Relaxed structures: amorphous SiO2/HfO2 with an oxide layer of 75% Sc and 25% Na

Each slab has the added oxide between SiO2 below and HfO2 above. Learned potentials melted, quenched and relaxed it. DFT then relaxed only its middle, for up to 12 steps.

A slab (Hf24Na2O106Sc6Si24), relaxed in r2SCAN:
162
Lattice="10.5 0 0 0 10.5 0 0 0 29" pbc="T T F"
O 5.676 0.878 5.372
O 5.989 3.707 5.504
O 4.788 8.552 5.588
O 7.83 5.786 5.779
O 5.156 6.067 6.134
O -0.001 6.681 6.227
Si 5.198 10.013 6.191
Si 5.959 2.256 6.254
Si 6.423 5.077 6.28
O 2.629 6.923 6.266
Si 4.192 7.309 6.494
O 2.158 2.069 6.648
O 1.403 4.589 6.643
Si 8.938 6.659 6.634
O 8.448 8.192 6.627
O 8.978 0.225 6.862
O 7.445 2.252 6.877
O 3.774 10.405 6.86
Si 1.363 6.176 6.967
O 10.113 2.678 7.17
O 6.44 9.789 7.212
Si 1.163 3.161 7.33
Si 3.377 1.341 7.444
O 4.737 2.256 7.354
Si 8.029 9.513 7.42
Si 8.837 1.728 7.475
O 6.666 4.734 7.874
O 8.926 6.031 8.145
O 4.245 7.67 8.091
O 1.363 6.406 8.594
O 6.693 7.176 8.715
Si 7.486 5.762 8.828
O 2.813 1.052 8.941
O 1.645 3.34 8.886
O 8.263 9.516 9.03
O 8.643 1.626 9.082
Si 5.213 7.354 9.332
O 0.077 8.402 9.645
Si 2.422 2.379 9.898
O 4.78 5.922 10.022
Si 0.926 7.05 9.964
Si 9.169 8.909 10.225
O 3.667 3.3 10.338
O 5.32 8.725 10.297
O 7.675 5.395 10.391
Si 8.424 1.036 10.565
O 0.101 5.934 10.742
O 6.867 0.601 10.76
O 2.187 7.543 10.861
O 1.389 1.761 11.006
Si 4.332 4.659 11.03
Na 2.614 9.827 11.103
O 9.358 10.269 11.087
O 8.545 7.791 11.2
O 9.117 2.233 11.444
Si 5.886 9.899 11.375
Si 7.905 6.353 11.724
O 3.131 5.289 11.929
O 4.543 0.173 11.959
Si 0.18 2.334 11.997
O 5.437 4.075 12.002
O 0.52 3.885 12.162
Si 0.111 5.429 12.311
Si 2.601 6.783 12.303
O 6.629 6.606 12.599
O 6.656 9.249 12.611
Na 7.55 3.487 12.656
O 9.033 5.626 12.678
O 3.678 7.731 12.932
O 1.156 6.458 13.015
O 0.237 1.505 13.359
Si 4.537 0.752 13.557
O 5.84 1.681 13.823
O 3.311 1.798 13.816
Sc 5.52 7.823 13.767
Sc 4.857 3.471 13.883
Sc 8.496 8.971 13.948
O 8.758 2.926 14.431
O 4.667 9.93 14.509
O 8.667 0.293 14.585
Si 9.64 1.602 14.644
O 0.679 4.354 14.796
O 6.129 4.625 14.872
O 6.972 8.432 15.13
Sc 1.93 2.946 15.185
O 1.872 9.132 15.234
O 3.612 4.108 15.329
O 9.546 8.191 15.322
O 4.52 7.152 15.535
O 0.245 1.665 15.84
Sc 7.675 3.81 15.893
Sc 6.583 0.045 15.988
Hf 3.615 8.879 16.084
O 8.614 5.68 16.198
Hf 4.847 5.328 16.436
O 7.169 1.843 16.474
Hf 0.02 4.958 16.518
Hf 0.597 8.488 16.663
O 1.021 6.559 16.825
Hf 7.871 7.514 16.859
O 1.545 3.53 17.169
O 4.957 9.969 17.155
O 9.266 3.375 17.381
O 6.183 3.988 17.495
O 7.491 9.58 17.482
O 2.485 8.711 17.704
O 6.289 6.554 17.811
O 0.334 10.308 17.784
Hf 0.218 1.923 17.977
O 9.44 7.95 17.987
O 3.808 5.151 18.121
Hf 7.488 2.342 18.428
O 2.26 1.466 18.678
O 9.066 1.179 18.958
Hf 2.53 3.595 19.03
O 6.133 1.151 19.101
Hf 5.883 9.771 19.106
Hf 9.297 9.628 19.212
Hf 5.729 4.913 19.3
Hf 2.27 9.985 19.27
O 0.672 3.306 19.628
O 4.35 3.473 19.829
O 7.346 3.812 19.754
O 7.535 8.84 19.838
O 4.068 9.161 19.751
O 0.629 8.99 19.856
O 2.346 4.856 21.428
O 5.843 4.859 21.428
O 9.337 4.86 21.429
O 2.345 10.107 21.429
O 5.845 10.11 21.43
O 9.337 10.111 21.43
O 2.349 2.331 21.62
O 5.85 2.333 21.626
O 9.349 2.335 21.626
O 2.35 7.581 21.622
O 5.85 7.584 21.626
O 9.348 7.585 21.626
Hf 0.599 3.447 21.913
Hf 4.099 3.448 21.913
Hf 7.598 3.45 21.916
Hf 0.6 8.697 21.913
Hf 4.101 8.698 21.914
Hf 7.598 8.701 21.917
Hf 2.349 0.861 23.013
Hf 5.849 0.863 23.016
Hf 9.348 0.864 23.015
Hf 2.35 6.11 23.011
Hf 5.85 6.111 23.015
Hf 9.348 6.114 23.014
O 0.602 2.009 23.439
O 4.097 2.01 23.44
O 7.6 2.013 23.441
O 0.596 4.818 23.381
O 4.099 4.817 23.384
O 7.594 4.82 23.388
O 0.602 7.259 23.439
O 4.099 7.259 23.44
O 7.601 7.262 23.442
O 0.596 10.068 23.383
O 4.1 10.068 23.385
O 7.594 10.071 23.39

A slab (Hf24Na2O106Sc6Si24), relaxed in r2SCAN:
162
Lattice="10.5 0 0 0 10.5 0 0 0 28" pbc="T T F"
O 1.223 1.496 5.125
O 0.797 4.043 5.118
O 8.543 4.627 5.094
O 10.306 6.548 5.116
O 3.434 2.932 5.41
O 5.775 4.204 5.355
O 0.224 9.252 5.454
Si 10.056 5 5.599
Si 1.808 2.898 5.734
Si 1.114 0.074 5.907
Si 7.151 4.893 5.918
O 2.092 7.518 5.947
O 6.842 6.506 5.95
Si 0.482 7.724 5.998
O 2.669 10.062 5.96
Si 4.738 3.371 6.312
O 4.549 8.046 6.256
Si 3.081 8.616 6.594
Si 5.918 7.465 6.887
O 5.706 2.26 7.083
O 10.038 4.964 7.23
O 0.391 0.531 7.275
O 1.788 3.089 7.372
O 7.397 4.171 7.365
O 6.677 8.809 7.369
O 8.363 1.619 7.46
O 4.088 4.281 7.509
O 0.072 7.45 7.574
Si 7.131 2.637 7.85
Si 9.507 0.617 8.082
Si 2.647 4.184 8.244
O 1.87 5.605 8.234
O 5.611 6.534 8.18
O 2.691 8.867 8.16
O 8.942 9.605 8.187
Si 0.286 5.98 8.255
Si 7.537 9.067 8.715
O 7.052 2.524 9.459
O 7.618 7.636 9.511
O 4.131 10.461 9.499
O 9.84 1.102 9.591
Si 6.397 6.544 9.572
Si 2.85 9.45 9.611
O 6.739 10.154 9.592
O 2.717 3.744 9.814
O 10.312 6.196 9.773
O 6.894 5.152 10.146
O 1.688 10.299 10.301
Si 5.426 0.039 10.411
O 3.071 8.201 10.635
O 5.34 7.005 10.669
O 9.424 9.267 10.892
Si 9.562 0.345 11.015
Si 7.143 2.153 11.034
O 5.697 1.367 11.273
Sc 9.687 7.328 11.294
Si 2.629 3.489 11.422
O 8.199 1.05 11.542
Si 4.396 7.931 11.495
O 2.586 1.885 11.641
O 5.15 9.413 11.598
Si 7.28 5.048 11.736
Si 1.787 0.506 11.782
O 7.439 3.44 11.933
O 8.564 5.936 12.024
O 0.219 0.792 12.114
O 1.36 4.144 12.232
O 3.95 4.056 12.155
O 6.247 5.516 12.878
O 2.517 10.094 12.891
O 4.167 7.402 12.979
O 7.44 8.955 13.276
O 10.072 8.25 13.41
Sc 5.938 10.133 13.407
Hf 4.432 5.219 13.638
Si 1.267 4.712 13.795
O 6.416 1.369 13.99
O 2.485 5.791 14.05
O 10.413 5.543 14.054
Si 8.812 9.034 14.104
Sc 3.099 8.728 14.168
Na 8.12 5.143 14.383
Na 0.258 1.625 14.484
O 9.006 0.074 14.636
O 1.465 3.526 14.891
O 4.874 9.341 14.955
O 5.056 4.269 15.199
Sc 0.119 7.167 15.211
Hf 7.645 1.451 15.413
O 8.799 3.051 15.501
O 8.694 8.103 15.481
O 1.767 8.438 15.496
O 6.348 2.275 16.78
Sc 1.794 4.055 16.843
O 10.496 5.346 16.843
O 7.175 10.424 16.857
O 3.43 5.289 16.992
Hf 5.195 9.296 16.98
O 3.414 10.477 17.031
O 7.177 4.922 17.104
O 10.442 10.36 17.145
Hf 5.108 3.932 17.165
O 0.03 7.914 17.175
Hf 9.094 3.939 17.289
O 3.321 2.769 17.351
Hf 8.723 8.949 17.425
Hf 1.75 9.124 17.449
O 6.627 7.932 17.506
O 3.813 7.996 17.475
O 0.399 2.797 17.671
O 8.571 2.33 18.461
Hf 10.319 1.16 18.617
Hf 3.615 1.256 18.574
Hf 6.85 1.292 18.564
Hf 7.145 6.293 18.585
Hf 3.315 6.393 18.623
Sc 0.057 6.497 18.662
O 8.731 7.572 18.84
O 5.229 5.402 18.943
O 1.769 7.762 18.915
O 5.259 10.361 18.891
O 1.743 0.211 19.027
O 5.269 2.497 18.973
O 1.734 5.128 19.044
O 8.831 5.065 19.078
O 8.652 10.357 19.066
O 3.484 1.064 20.715
O 6.989 1.065 20.715
O 10.478 1.068 20.72
O 3.493 6.319 20.72
O 6.988 6.317 20.724
O 10.487 6.32 20.729
O 3.488 3.791 20.905
O 6.987 3.79 20.914
O 10.485 3.794 20.918
O 3.484 9.039 20.914
O 6.987 9.037 20.916
O 10.483 9.039 20.921
Hf 1.738 4.91 21.204
Hf 5.238 4.908 21.202
Hf 8.735 4.909 21.21
Hf 1.734 10.156 21.203
Hf 5.236 10.153 21.197
Hf 8.734 10.157 21.204
Hf 3.486 2.321 22.296
Hf 6.985 2.317 22.301
Hf 10.484 2.321 22.304
Hf 3.487 7.57 22.307
Hf 6.985 7.569 22.31
Hf 10.485 7.573 22.314
O 1.734 1.029 22.671
O 5.237 1.025 22.666
O 8.731 1.026 22.677
O 1.739 3.47 22.726
O 5.233 3.467 22.727
O 8.733 3.468 22.734
O 1.744 6.278 22.679
O 5.237 6.275 22.68
O 8.735 6.277 22.686
O 1.735 8.721 22.734
O 5.235 8.719 22.73
O 8.733 8.72 22.738

A slab (Hf24Na2O106Sc6Si24), relaxed in r2SCAN:
162
Lattice="10.5 0 0 0 10.5 0 0 0 29" pbc="T T F"
O 5.078 5.465 5.522
O 4.267 8.167 5.468
O 4.216 2.88 5.597
O 3.462 0.288 5.711
O 9.48 2.924 5.908
O 1.594 2.156 5.99
O 6.843 3.628 5.961
Si 5.203 6.975 6.147
O 1.657 8.867 6.107
Si 5.261 3.991 6.222
O 6.788 7.422 6.25
Si 3.259 9.254 6.218
O 10.28 0.239 6.344
Si 3.172 1.799 6.268
O 8.656 5.58 6.431
Si 0.085 1.847 6.54
Si 8.335 3.964 6.535
O 9.494 8.159 6.479
Si 0.212 9.227 6.831
Si 8.275 7.118 6.912
O 4.516 6.729 7.587
O 4.916 3.97 7.834
O 3.715 9.208 7.789
O 3.427 1.845 7.878
O 0.013 2.103 8.141
O 8.313 3.641 8.116
O 0.502 9.185 8.449
O 8.092 7.309 8.532
Si 3.869 7.798 8.587
Na 1.741 0.57 8.794
O 8.562 1.2 8.846
Si 4.4 2.756 8.807
Si 9.313 2.744 9.009
O 2.362 7.375 9.015
O 5.733 1.923 9.202
Si 1.06 8.12 9.557
O 3.213 3.243 9.832
O 8.68 9.294 9.823
Si 8.751 7.721 9.949
O 10.311 7.18 9.959
O 0.26 3.28 10.123
O 4.543 8.096 10.064
Si 8.517 0.322 10.168
O 8.163 3.05 10.391
Si 6.752 2.194 10.524
Si 1.801 2.885 10.696
O 1.561 9.112 10.675
O 7.125 0.654 10.905
O 1.968 1.199 10.861
O 9.762 0.745 11.121
O 8.091 7.343 11.372
O 5.913 2.838 11.737
Si 4.513 8.54 11.68
Si 2.037 10.281 11.675
Na 9.444 4.373 11.827
O 3.61 9.927 11.924
O 2.016 3.488 12.131
O 6.056 8.833 12.096
Si 7.558 8.384 12.589
Si 9.849 0.238 12.652
O 3.787 7.481 12.679
O 8.683 9.604 12.772
O 0.88 10.172 12.823
Si 5.912 2.467 13.341
O 9.825 1.561 13.611
O 4.453 1.827 13.689
O 7.01 1.398 13.772
Sc 2.618 2.696 13.889
O 7.498 7.636 13.972
O 6.092 3.88 14.149
O 8.701 3.965 14.178
O 0.747 3.814 14.31
Si 3.502 7.437 14.34
Si 9.902 2.938 14.521
O 2.141 1.017 14.743
O 2.249 6.464 14.74
O 3.295 8.943 14.898
Sc 4.132 0.223 15.012
O 4.813 6.783 15.015
Si 7.336 4.155 15.175
O 6.048 9.637 15.427
Sc 7.478 0.533 15.501
O 3.038 3.495 15.678
Hf 6.472 7.579 15.707
Hf 1.604 4.935 15.806
O 7.343 5.63 15.83
O 9.244 10.044 15.838
Sc 0.59 0.498 15.964
O 10.069 2.353 16.008
O 7.477 2.839 16.147
O 4.403 1.022 16.894
O 0.095 4.991 17.094
O 1.967 0.263 17.422
O 5.151 7.737 17.511
O 7.682 7.933 17.473
O 7.563 0.747 17.604
Hf 3.843 2.86 17.643
O 5.072 4.541 17.628
O 10.268 7.923 17.624
O 2.532 4.698 17.675
Hf 8.84 2.526 17.811
O 2.577 7.789 17.75
O 10.079 0.809 17.868
Sc 9.081 6.21 17.911
Sc 3.625 9.548 17.916
Hf 9.088 9.518 17.956
O 8.125 4.399 18.082
Hf 3.912 6.227 18.152
O 5.316 2.56 19.075
O 0.011 2.848 19.082
Hf 1.085 4.518 19.146
Hf 1.123 0.846 19.18
Hf 6.369 0.854 19.234
Hf 6.481 4.426 19.181
Hf 1.126 7.89 19.181
Hf 6.436 7.914 19.175
O 5.238 9.71 19.172
O 2.59 2.551 19.292
O 10.484 6.137 19.452
O 0.001 9.587 19.511
O 7.786 2.473 19.64
O 5.283 6.178 19.584
O 7.765 6.295 19.606
O 7.781 9.577 19.62
O 2.562 6.142 19.707
O 2.548 9.674 19.651
O 1.405 0.887 21.29
O 6.655 0.884 21.291
O 1.405 4.385 21.292
O 6.652 4.386 21.292
O 1.405 7.886 21.289
O 6.655 7.882 21.289
O 3.933 0.886 21.491
O 9.185 0.883 21.49
O 3.933 4.389 21.49
O 9.183 4.38 21.491
O 3.934 7.886 21.488
O 9.183 7.883 21.488
Hf 2.822 2.637 21.775
Hf 8.072 2.632 21.776
Hf 2.821 6.138 21.775
Hf 8.072 6.133 21.774
Hf 2.822 9.635 21.775
Hf 8.073 9.634 21.775
Hf 0.161 0.881 22.878
Hf 5.408 0.884 22.877
Hf 0.158 4.381 22.877
Hf 5.407 4.386 22.878
Hf 0.158 7.882 22.876
Hf 5.41 7.884 22.876
O 1.456 2.633 23.248
O 6.703 2.634 23.247
O 1.456 6.136 23.248
O 6.707 6.137 23.249
O 1.456 9.634 23.248
O 6.705 9.637 23.246
O 4.262 2.638 23.303
O 9.515 2.631 23.302
O 4.265 6.138 23.302
O 9.516 6.132 23.3
O 4.264 9.634 23.302
O 9.515 9.632 23.302

A slab (Hf24Na2O106Sc6Si24), relaxed in r2SCAN:
162
Lattice="10.5 0 0 0 10.5 0 0 0 29" pbc="T T F"
O 6.141 0.869 5.427
O 4.824 8.987 5.548
O 5.346 5.989 5.606
O 8.602 1.873 5.714
O 6.362 3.542 5.654
O 3.577 0.885 6.048
Si 7.016 2.098 6.054
Si 4.957 0.007 6.155
O 0.947 1.643 6.188
O 10.083 3.88 6.177
O 9.335 6.486 6.238
Si 5.143 7.518 6.215
O 1.465 5.712 6.282
Si 9.977 2.309 6.523
Si 5.979 4.816 6.584
Si 10.425 5.354 6.734
O 6.708 7.78 6.696
O 1.809 9.721 6.84
Si 2.174 0.802 6.868
Si 7.979 6.825 7.114
O 3.753 7.246 7.079
O 7.331 5.355 7.303
Si 2.366 6.455 7.433
O 6.782 2.084 7.667
O 5.356 10.391 7.753
O 5.014 4.557 7.864
O 1.222 7.476 7.978
O 9.706 1.882 8.07
Si 1.21 9.049 8.188
O 10.347 5.186 8.349
O 8.545 7.534 8.433
Si 6.513 0.741 8.524
O 2.41 1.189 8.464
O 10.334 9.829 8.463
O 7.905 10.429 8.543
O 2.702 5.34 8.559
Si 9.359 0.531 8.904
Si 4.13 4.897 9.181
O 2.178 9.403 9.476
Si 2.37 0.458 9.903
Si 10.027 5.329 9.922
Si 8.349 6.94 9.945
O 8.337 5.256 9.97
O 6.207 0.921 10.088
O 3.928 3.565 10.051
O 4.969 5.92 10.141
O 9.196 0.884 10.471
O 9.914 6.921 10.476
O 3.641 1.052 10.686
O 7.03 7.499 10.68
O 1.166 1.073 10.787
O 0.365 4.342 10.803
Si 3.862 2.556 11.305
Na 7.19 3.776 11.338
Si 5.799 6.621 11.387
Si 10.314 0.87 11.623
Si 5.946 0.84 11.675
O 5.347 2.337 11.977
O 4.736 7.597 12.108
O 2.615 9.285 12.122
O 5.112 10.136 12.326
O 2.834 3.002 12.418
O 7.315 0.723 12.546
Sc 1.104 3.87 12.535
O 6.462 5.654 12.472
O 10.158 2.207 12.589
O 10.35 10.106 12.581
Si 4.079 8.944 12.68
O 8.107 3.599 13.399
O 1.169 5.451 13.551
Hf 1.389 9.55 13.696
Si 9.188 2.562 13.9
Si 7.246 0.41 14.152
Sc 7.441 5.343 14.315
O 3.773 8.844 14.293
O 8.686 1.146 14.597
O 7.174 9.405 14.684
O 0.553 8.219 14.76
O 1.549 0.601 14.892
O 6.065 1.224 14.929
O 10.191 3.039 15.058
O 9.21 5.718 15.185
Hf 0.656 6.313 15.179
Na 3.829 0.769 15.381
O 5.946 6.272 15.523
Sc 4.288 7.367 15.678
O 2.675 6.286 15.87
O 7.331 4.094 15.966
Sc 0.195 1.144 16.187
Sc 6.697 2.308 16.493
Hf 6.803 9.303 16.689
Sc 9.421 4.268 16.769
O 7.802 0.536 17.039
O 0.643 5.207 16.974
O 7.97 7.881 17.09
O 4.887 8.762 17.096
O 5.154 3.422 17.181
Hf 6.116 5.244 17.339
O 0.25 2.613 17.409
O 4.017 1.142 17.739
O 4.414 6.376 17.744
O 1.259 7.669 17.708
O 1.335 0.159 17.842
Hf 2.32 5.93 17.874
O 8.066 2.771 18.052
O 7.967 5.553 18.186
Si 2.791 0.43 18.519
O 2.68 4.043 18.8
O 6.802 9.473 18.887
Hf 8.061 0.664 19.037
O 9.424 9.526 18.994
Hf 4.503 2.865 19.058
Hf 8.13 7.774 19.065
Hf 4.55 8.016 19.108
Hf 0.837 3.022 19.225
Hf 0.792 8.703 19.223
O 5.934 4.342 19.337
O 3.032 9.513 19.279
O 9.955 4.349 19.449
Hf 7.969 4.019 19.559
O 2.645 1.621 19.696
O 6.286 1.647 19.687
O 2.862 6.94 19.675
O 6.255 7.047 19.688
O 9.922 7.139 19.739
O 9.775 1.599 19.781
O 1.03 2.921 21.343
O 4.524 2.924 21.341
O 8.032 2.921 21.34
O 1.029 8.17 21.338
O 4.524 8.173 21.337
O 8.032 8.171 21.335
O 1.033 0.394 21.532
O 4.532 0.398 21.532
O 8.033 0.396 21.533
O 1.035 5.643 21.533
O 4.532 5.647 21.532
O 8.034 5.645 21.527
Hf 2.782 1.515 21.825
Hf 6.283 1.513 21.824
Hf 9.784 1.512 21.825
Hf 2.782 6.764 21.824
Hf 6.284 6.762 21.819
Hf 9.785 6.762 21.82
Hf 1.033 4.177 22.927
Hf 4.532 4.18 22.924
Hf 8.034 4.179 22.92
Hf 1.032 9.426 22.922
Hf 4.531 9.429 22.922
Hf 8.033 9.425 22.92
O 2.781 2.888 23.297
O 6.282 2.888 23.292
O 9.783 2.885 23.295
O 6.285 5.328 23.347
O 9.782 5.328 23.349
O 2.78 8.137 23.293
O 6.282 8.136 23.287
O 9.782 8.134 23.29
O 2.784 0.079 23.351
O 6.282 0.077 23.35
O 9.783 0.075 23.352
O 2.785 5.33 23.354

A slab (Hf24Na2O106Sc6Si24), relaxed in r2SCAN:
162
Lattice="10.5 0 0 0 10.5 0 0 0 28" pbc="T T F"
O 1.266 4.502 5.002
O 0.423 7.21 5.11
O 9.204 5.132 5.179
O 2.024 1.841 5.327
O 6.231 4.824 5.367
O 7.524 7.031 5.435
O 1.295 9.807 5.395
O 9.134 9.117 5.55
O 6.347 9.361 5.516
Si 0.225 5.643 5.566
O 3.734 3.728 5.711
Si 2.143 3.384 5.831
Si 7.704 5.474 5.773
Si 0.193 8.676 5.835
O 3.873 10.435 5.919
Si 7.675 8.526 5.997
Si 2.305 0.413 6.061
Si 4.957 4.532 6.395
Si 5.14 9.681 6.592
O 4.251 5.845 7.034
O 0.579 5.734 7.16
O 7.866 5.01 7.322
O 4.654 8.32 7.331
O 1.551 3.405 7.373
O 0.396 8.59 7.427
O 2.048 0.667 7.644
O 5.615 3.677 7.612
O 7.579 8.41 7.622
O 5.914 10.472 7.794
O 7.849 2.363 8.061
Si 7.139 3.821 8.141
Si 4.088 7.032 8.121
Si 1.022 4.642 8.285
O 10.3 1.199 8.527
O 2.556 7.418 8.471
Si 7.001 9.549 8.617
Si 1.189 8.236 8.775
Si 1.27 0.741 9.033
Si 8.815 1.514 9.054
O 8.162 0.034 9.203
O 10.167 4.697 9.218
O 2.166 4.809 9.446
O 4.872 6.649 9.457
O 7.001 4.332 9.633
O 0.096 7.362 9.635
O 1.42 9.623 9.592
O 6.527 8.854 9.997
O 1.906 1.456 10.286
Si 10.103 5.945 10.307
O 9.02 2.272 10.449
O 8.598 5.986 10.902
O 4.569 10.385 10.924
Si 2.116 4.941 11.118
Si 7.32 4.972 11.054
Si 4.748 6.534 11.078
Si 5.633 9.284 11.31
Na 8.902 9.379 11.35
Sc 2.652 10.335 11.412
O 0.69 5.661 11.452
O 3.346 5.916 11.481
O 6.039 5.745 11.623
O 4.794 7.981 11.764
Si 8.635 2.558 11.997
O 7.518 3.714 12.032
O 2.229 3.687 12.069
O 0.59 0.256 12.229
O 8.177 1.109 12.518
O 6.682 9.574 12.537
Sc 1.205 2.158 12.717
O 3.056 1.145 12.851
O 9.867 3.085 12.865
O 2.203 8.952 13.037
O 9.913 8.558 13.125
O 5.776 1.393 13.321
Si 0.646 9.505 13.288
Si 7.045 0.407 13.437
Si 4.255 1.428 13.873
O 4.136 2.932 14.383
O 1.03 2.388 14.765
O 7.752 4.251 14.775
O 0.89 10.066 14.847
O 7.597 0.152 14.903
Sc 9.637 3.753 14.937
O 4.137 0.275 15.029
Na 8.88 8.696 15.019
Sc 5.877 3.887 15.139
Sc 2.775 9.212 15.071
Sc 2.586 4.062 15.171
O 0.756 5.093 15.154
O 4.278 5.275 15.219
Hf 0.768 1.136 16.376
O 9.396 2.188 16.391
O 2.941 7.718 16.387
O 5.937 2.228 16.578
O 2.758 2.381 16.638
O 9.402 7.279 16.732
O 6.123 7.316 16.808
O 9.397 4.734 16.937
O 9.583 10.191 16.873
O 2.447 10.283 16.896
Hf 7.777 0.748 16.959
O 6.109 4.824 16.965
Hf 0.572 5.927 17.021
O 5.992 10.169 17.021
O 2.486 5.012 17.056
Hf 4.34 6.161 17.066
Hf 4.304 0.89 17.152
Hf 7.76 6.136 17.336
O 0.763 2.238 18.201
O 0.904 7.51 18.26
Hf 2.517 8.772 18.349
O 7.769 2.211 18.448
Hf 9.514 3.296 18.374
Hf 2.543 3.447 18.393
Hf 6.03 3.388 18.404
Hf 6.027 8.68 18.393
Hf 9.628 8.772 18.353
O 4.249 7.574 18.597
O 4.303 2.265 18.659
O 7.804 7.527 18.728
O 0.685 4.736 18.793
O 4.312 4.794 18.779
O 7.833 10.036 18.75
O 4.229 10.09 18.811
O 7.771 4.753 18.877
O 0.778 9.924 18.916
O 2.529 3.612 20.491
O 6.032 3.604 20.494
O 9.529 3.607 20.491
O 2.524 8.858 20.49
O 6.03 8.855 20.496
O 9.52 8.858 20.494
O 2.529 0.882 20.692
O 6.029 0.879 20.699
O 9.527 0.883 20.695
O 2.527 6.135 20.676
O 6.026 6.129 20.684
O 9.524 6.132 20.68
Hf 0.775 5.017 20.969
Hf 4.275 5.015 20.974
Hf 7.776 5.013 20.974
Hf 0.776 10.268 20.98
Hf 4.277 10.268 20.986
Hf 7.778 10.265 20.987
Hf 2.529 2.354 22.076
Hf 6.031 2.35 22.081
Hf 9.531 2.353 22.079
Hf 2.525 7.599 22.07
Hf 6.027 7.596 22.074
Hf 9.525 7.597 22.073
O 0.778 3.643 22.442
O 4.276 3.642 22.446
O 7.781 3.641 22.449
O 0.772 8.888 22.445
O 4.272 8.886 22.448
O 0.78 1.202 22.507
O 4.278 1.202 22.513
O 7.78 1.2 22.515
O 0.777 6.447 22.496
O 4.274 6.447 22.5
O 7.776 6.445 22.501
O 7.775 8.885 22.454

A slab (Hf24Na2O106Sc6Si24), relaxed in r2SCAN:
162
Lattice="10.5 0 0 0 10.5 0 0 0 29" pbc="T T F"
O 4.432 2.27 5.411
O 1.666 3.479 5.528
O 6.175 0.134 5.696
O 7.003 2.709 5.829
O 9.395 3.806 5.755
Si 5.783 1.675 6.138
Si 3.135 2.977 6.144
O 8.606 9.774 6.08
O 7.207 5.324 6.371
O 6.801 7.912 6.353
O 0.163 8.031 6.403
Si 0.353 3.848 6.479
Si 7.929 3.869 6.482
Si 7.053 9.508 6.523
O 0.58 0.2 6.636
O 3.737 4.37 6.709
Si 10.016 9.482 6.819
O 2.503 6.864 6.856
O 2.725 1.775 7.149
O 0.433 5.36 7.096
Si 6.63 6.561 7.258
Si 0.928 6.899 7.309
Si 3.577 5.791 7.455
O 5.041 6.431 7.547
Si 1.262 1.297 7.639
O 0.365 2.667 7.626
O 5.627 1.62 7.773
O 8.175 3.65 8.068
O 6.676 9.743 8.095
O 9.646 9.429 8.388
O 7.392 6.573 8.703
Si 6.426 0.661 8.83
O 2.892 5.455 8.886
O 0.65 7.372 8.864
O 1.536 0.612 9.068
O 7.923 1.244 9.093
Si 7.904 2.877 9.424
Si 10.204 8.483 9.577
O 6.436 3.313 9.917
O 5.734 0.157 10.217
Si 7.602 7.045 10.228
O 9 7.795 10.365
Si 3.089 5.375 10.48
Si 1.372 0.188 10.618
O 4.048 2.624 10.638
O 8.945 3.397 10.561
O 6.444 8.049 10.72
O 0.426 9.385 10.689
O 4.65 5.129 10.88
Si 5.271 3.57 11.006
O 2.049 4.27 11.217
O 7.678 5.724 11.215
O 2.839 10.286 11.154
O 2.324 6.589 11.294
Si 6.041 9.504 11.335
O 0.93 1.437 11.522
O 10.262 5.539 11.483
Si 8.899 4.688 11.591
Sc 2.696 2.352 11.994
Si 1.275 5.543 12.056
O 4.8 9.123 12.303
O 7.229 10.111 12.258
Na 9.46 1.797 12.373
O 5.891 3.427 12.496
Si 3.486 10.031 12.639
O 3.999 1.039 13.015
O 8.744 3.963 13.015
Na 5.961 5.877 13.171
O 3.379 3.354 13.606
O 1.34 5.426 13.617
O 2.495 9.493 13.736
Si 7.437 10.403 13.852
O 8.595 0.955 14.139
Hf 5.155 2.397 14.104
O 6.046 0.467 14.546
Si 8.42 4.191 14.636
O 7.983 5.75 14.706
O 7.983 9.118 14.66
O 4.285 5.874 14.78
Sc 2.675 4.665 14.866
O 7.117 3.244 15.041
O 9.705 3.73 15.473
O 6.065 7.724 15.623
Sc 1.839 9.87 15.615
O 0.491 0.931 15.752
Sc 8.054 7.423 15.751
Sc 9.291 10.427 15.847
Si 4.685 6.944 15.893
O 10.472 8.697 15.879
O 4.789 2.971 15.952
O 3.61 8.191 16.056
O 3.447 0.507 16.235
Sc 5.081 9.894 16.157
O 2.026 3.538 16.368
Hf 0.176 2.688 16.913
Hf 6.794 2.654 17.051
O 8.744 1.541 17.313
O 5.701 0.915 17.426
O 4.655 6.271 17.402
O 8.924 6.692 17.441
Hf 3.495 2.458 17.533
O 1.771 9.271 17.646
O 8.63 9.387 17.572
O 1.629 6.707 17.734
Hf 10.446 8.066 17.83
O 7.827 4.087 17.853
O 1.639 1.668 17.965
O 5.182 8.955 18.001
Hf 3.329 7.973 18.197
O 5.401 3.361 18.381
O 10.497 4.151 18.472
O 3.117 4.104 18.806
Hf 8.674 5.42 18.98
Hf 8.808 0.247 19.087
Hf 5.018 5.166 19.115
Hf 1.528 5.266 19.124
Hf 5.118 0.03 19.219
Hf 1.635 0.106 19.215
O 10.429 9.376 19.354
O 3.591 1.349 19.463
O 6.828 6.121 19.575
O 3.312 9.352 19.636
O 6.956 0.916 19.675
O 10.361 1.345 19.691
O 3.431 6.51 19.675
O 10.364 6.555 19.65
O 1.649 0.044 21.29
O 5.151 0.048 21.29
O 8.657 0.043 21.29
O 1.648 5.293 21.291
O 5.147 5.296 21.289
O 8.657 5.295 21.29
O 1.649 2.572 21.486
O 5.145 2.575 21.483
O 8.646 2.572 21.488
O 1.645 7.822 21.489
O 5.145 7.823 21.486
O 8.643 7.821 21.488
Hf 3.397 1.46 21.773
Hf 6.895 1.462 21.774
Hf 10.397 1.459 21.773
Hf 3.394 6.711 21.775
Hf 6.893 6.71 21.776
Hf 10.394 6.709 21.776
Hf 1.648 4.045 22.875
Hf 5.146 4.046 22.873
Hf 8.649 4.045 22.875
Hf 1.646 9.296 22.875
Hf 5.146 9.296 22.875
Hf 8.646 9.295 22.875
O 3.396 0.091 23.246
O 6.898 0.09 23.244
O 10.398 0.089 23.248
O 3.396 5.341 23.248
O 6.897 5.339 23.245
O 10.399 5.34 23.25
O 3.398 2.9 23.299
O 6.894 2.901 23.299
O 10.398 2.899 23.297
O 6.892 8.149 23.303
O 10.393 8.149 23.3
O 3.397 8.151 23.3
